Relaxed surfaces of BaMn4N3 (P4/mmm)

Miller indices refer to the conventional cell with roughly a = 3.5 Å, c = 8.3 Å. A slab's termination, or an adsorbate's site, needn't be the most stable one. Unless it was free, the lattice is the bulk crystal's, which may come from another functional.

A (001) slab (4 Ba, 16 Mn and 12 N atoms), relaxed in r2SCAN with the first 14 atoms held:
32
Lattice="5.0562 0 0 0 5.0562 0 0 0 32.4781" pbc="T T F"
Mn 1.264 1.264 13.385
Mn 3.792 1.264 13.385
Mn 1.264 3.792 13.385
Mn 3.792 3.792 13.385
N 2.528 0 14.413
N 0 2.528 14.413
Ba 0 0 16.239
Ba 2.528 2.528 16.239
N 2.528 0 18.065
N 0 2.528 18.065
Mn 1.264 1.264 19.093
Mn 3.792 1.264 19.093
Mn 1.264 3.792 19.093
Mn 3.792 3.792 19.093
Ba 0 0 7.974
N 2.528 0 9.73
N 0 2.528 9.73
Mn 1.615 1.615 10.313
Mn 3.441 3.441 10.313
Mn 4.109 0.947 10.695
Mn 0.947 4.109 10.695
N 2.528 2.528 12.225
N 0 0 12.346
N 2.528 2.528 20.132
N 0 0 20.253
Mn 1.581 1.581 21.783
Mn 3.475 3.475 21.783
Mn 4.143 0.913 22.166
Mn 0.913 4.143 22.166
N 2.528 0 22.748
N 0 2.528 22.748
Ba 2.528 2.528 24.504

A (001) slab (2 Ba, 8 Mn and 6 N atoms, net moment 0.8 μB), relaxed in r2SCAN with the first 6 atoms held:
16
Lattice="3.5753 0 0 0 3.5753 0 0 0 30.6523" pbc="T T F"
N 1.788 1.788 12.587
Ba 0 0 14.413
N 1.788 1.788 16.239
Mn 1.788 0 17.267
Mn 0 1.788 17.267
N 0 0 18.583
Mn 0 1.788 7.621
N 1.788 1.788 8.114
Mn 1.788 0 8.998
N 0 0 10.43
Mn 0 1.788 11.311
Mn 1.788 0 11.709
Mn 1.788 0 19.866
Mn 0 1.788 19.931
N 1.788 1.788 20.934
Ba 0 0 22.665

A (110) slab (10 Ba, 40 Mn and 30 N atoms, net moment 5.8 μB), relaxed in r2SCAN with the first 24 atoms held:
80
Lattice="5.0562 0 0 0 16.6781 0 0 0 28.4405" pbc="T T F"
Ba 0 0 12.956
N 2.528 1.826 12.956
N 0 4.17 12.956
N 2.528 6.513 12.956
Ba 0 8.339 12.956
N 2.528 10.165 12.956
N 0 12.509 12.956
N 2.528 14.852 12.956
Mn 1.264 2.854 14.22
Mn 3.792 2.854 14.22
Mn 1.264 5.485 14.22
Mn 3.792 5.485 14.22
Mn 1.264 11.193 14.22
Mn 3.792 11.193 14.22
Mn 1.264 13.824 14.22
Mn 3.792 13.824 14.22
Ba 2.528 0 15.484
N 0 1.826 15.484
N 2.528 4.17 15.484
N 0 6.513 15.484
Ba 2.528 8.339 15.484
N 0 10.165 15.484
N 2.528 12.509 15.484
N 0 14.852 15.484
Ba 4.998 16.398 6.691
Mn 2.523 2.655 8.025
N 1.11 1.481 8.069
N 3.27 15.19 8.055
Mn 1.973 13.814 8.235
N 0.37 12.721 8.431
Ba 0.453 8.143 8.81
Mn 3.962 11.508 8.901
Mn 5.02 2.322 9.135
Mn 4.45 14.194 9.113
Mn 3.876 4.559 9.316
Mn 1.353 4.657 9.269
Mn 1.42 11.606 9.597
N 2.895 12.92 10.03
N 5.044 5.959 10.077
N 5.049 10.334 10.197
Ba 2.383 16.663 10.164
N 0.139 14.865 10.711
N 4.954 1.655 10.818
N 2.514 4.371 10.888
Mn 3.531 6.059 11.344
Mn 3.363 10.604 11.263
Mn 1.496 13.651 11.51
Mn 1.268 2.85 11.624
Mn 3.766 2.99 11.638
Mn 1.066 5.572 11.728
Mn 3.958 13.655 11.661
Mn 0.765 11.114 11.874
Mn 3.293 2.775 16.566
Mn 3.594 13.911 16.712
Mn 1.43 5.315 16.779
Mn 3.796 11.189 16.817
Mn 1.238 11.329 16.802
Mn 4.024 5.312 16.93
Mn 1.003 14.399 17.097
Mn 0.835 2.265 17.178
N 2.426 9.994 17.623
N 5.042 12.71 17.553
N 2.668 6.526 17.73
N 2.521 1.995 18.243
Ba 4.911 8.324 18.276
N 0.367 4.581 18.411
N 2.516 14.298 18.364
Mn 3.948 3.267 18.844
Mn 1.348 12.898 19.124
Mn 3.881 12.996 19.171
Mn 1.922 5.855 19.327
Mn 2.492 10.661 19.305
Mn 1.434 3.169 19.539
Ba 2.981 16.482 19.631
N 2.898 4.382 20.009
Mn 4.501 5.475 20.206
N 0.742 6.851 20.385
N 3.638 9.82 20.372
Mn 5.051 10.994 20.416
Ba 2.47 8.059 21.749

A (111) slab (10 Ba, 40 Mn and 30 N atoms), relaxed in r2SCAN with the first 30 atoms held:
80
Lattice="5.0562 0 0 0 17.4277 0 0 0 27.8968" pbc="T T F"
N 2.528 1.79 12.059
N 0 10.504 12.059
N 0 4.033 12.739
N 2.528 12.747 12.739
Mn 1.264 0.164 12.887
Mn 3.792 0.164 12.887
Mn 1.264 8.878 12.887
Mn 3.792 8.878 12.887
Ba 2.528 5.78 13.268
Ba 0 14.494 13.268
Mn 1.264 2.682 13.65
Mn 3.792 2.682 13.65
Mn 1.264 11.396 13.65
Mn 3.792 11.396 13.65
N 0 7.527 13.798
N 2.528 16.241 13.798
N 0 1.056 14.478
N 2.528 9.77 14.478
N 2.528 3.299 15.158
N 0 12.013 15.158
Mn 1.264 8.144 15.306
Mn 3.792 8.144 15.306
Mn 1.264 16.858 15.306
Mn 3.792 16.858 15.306
Ba 0 5.046 15.688
Ba 2.528 13.76 15.688
Mn 1.264 1.949 16.069
Mn 3.792 1.949 16.069
Mn 1.264 10.662 16.069
Mn 3.792 10.662 16.069
Ba 3.727 7.731 6.96
Ba 4.316 16.596 7.425
Mn 2.414 13.205 7.732
Mn 0.535 4.371 7.76
N 4.272 5.555 8.071
Mn 2.067 1.9 8.237
Mn 1.24 10.981 8.228
Mn 4.605 2.34 8.592
Mn 3.72 10.797 8.613
Mn 2.895 4.542 8.829
N 2.374 0.085 8.919
Mn 4.866 13.195 8.87
N 4.228 8.914 9.117
N 2.254 10.87 10.021
Mn 0.863 0.36 10.108
Mn 0.395 9.749 10.273
N 4.941 2.049 10.397
Mn 2.783 9.05 10.376
Mn 3.385 0.831 10.474
Ba 0.126 6.477 10.564
N 2.48 4.718 10.663
N 4.872 13.507 10.736
Ba 2.572 15.105 10.744
Mn 1.338 3.176 11.02
Mn 3.683 11.9 11.106
Mn 3.855 3.452 11.193
Mn 1.18 12.173 11.15
N 4.976 16.819 11.55
N 2.557 7.849 11.773
N 2.553 6.96 16.318
N 4.885 15.646 16.32
N 2.536 0.361 16.518
N 5.033 9.08 16.574
N 2.539 11.646 17.259
Mn 3.879 7.638 17.678
Mn 3.352 16.353 17.675
Mn 1.286 7.926 17.849
Mn 0.826 16.48 17.94
N 1.51 2.669 17.982
N 0.069 6.348 18.133
N 2.205 15.061 18.103
Mn 2.646 1.219 18.536
Mn 5.045 1.771 18.452
Ba 0.023 13.236 18.527
Mn 2.187 10.505 18.598
N 4.309 0.055 18.788
Ba 2.359 4.972 18.752
N 2.876 8.826 18.773
Mn 4.575 9.775 19.252
N 0.905 11.028 19.567

A (112) slab (10 Ba, 40 Mn and 30 N atoms, net moment 0.8 μB), relaxed in r2SCAN with the first 28 atoms held:
80
Lattice="5.0562 0 0 0 19.5043 0 0 0 26.6089" pbc="T T F"
Mn 1.264 1.785 11.676
Mn 3.792 1.785 11.676
Mn 1.264 11.537 11.676
Mn 3.792 11.537 11.676
N 0 0.25 12.224
N 0 10.003 12.224
N 2.528 5.569 12.492
N 2.528 15.322 12.492
Mn 1.264 4.035 13.04
Mn 3.792 4.035 13.04
Mn 1.264 13.787 13.04
Mn 3.792 13.787 13.04
N 2.528 2.255 13.439
Ba 0 7.131 13.439
N 2.528 12.007 13.439
Ba 0 16.883 13.439
Mn 1.264 0.474 13.838
Mn 3.792 0.474 13.838
Mn 1.264 10.226 13.838
Mn 3.792 10.226 13.838
N 2.528 8.692 14.385
N 2.528 18.444 14.385
N 0 4.259 14.654
N 0 14.011 14.654
Mn 1.264 2.724 15.202
Mn 3.792 2.724 15.202
Mn 1.264 12.476 15.202
Mn 3.792 12.476 15.202
Ba 0.56 9.477 8.07
Ba 4.696 19.215 8.141
N 0.318 11.919 8.193
Mn 2.328 5.964 8.443
N 3.579 7.538 8.393
N 2.685 17.514 8.433
Mn 3.838 15.943 8.555
Mn 1.328 16.221 8.729
N 3.733 4.588 8.949
Mn 1.758 12.666 8.924
Mn 4.776 6.314 8.957
N 2.653 14.436 9.343
Mn 2.497 3.057 9.369
Mn 4.205 12.771 9.405
Mn 5.021 3.095 9.466
N 3.691 1.599 9.679
N 2.601 11.372 10.101
N 0.075 16.347 10.235
Mn 1.245 5.134 10.819
N 5.038 6.63 10.753
Mn 1.255 14.769 10.79
Mn 3.673 5.128 10.878
Ba 2.797 8.413 10.937
Mn 3.785 15.058 10.933
Ba 2.527 18.225 11.027
N 4.988 13.264 11.454
N 5.027 3.553 11.585
N 5.025 0.945 15.29
N 5.047 10.749 15.304
Ba 2.653 6.095 15.697
Mn 1.16 9.035 15.993
Ba 2.755 15.558 15.997
Mn 1.248 18.834 16.021
Mn 3.674 18.837 15.979
Mn 3.624 9.18 16.058
N 5.034 17.345 16.095
N 4.836 7.608 16.21
N 3.955 12.822 17.201
N 3.728 2.866 17.258
Mn 5.018 1.297 17.398
Mn 0.058 11.204 17.389
Mn 2.491 1.419 17.543
Mn 2.562 11.583 17.634
Mn 4.779 17.67 17.898
N 3.701 19.366 17.912
N 3.721 9.941 17.951
Mn 4.712 8.178 18.142
Ba 0.313 4.455 18.172
Mn 2.097 9.015 18.437
Mn 2.301 18.009 18.438
N 3.571 16.474 18.504
Ba 0.022 14.391 18.876
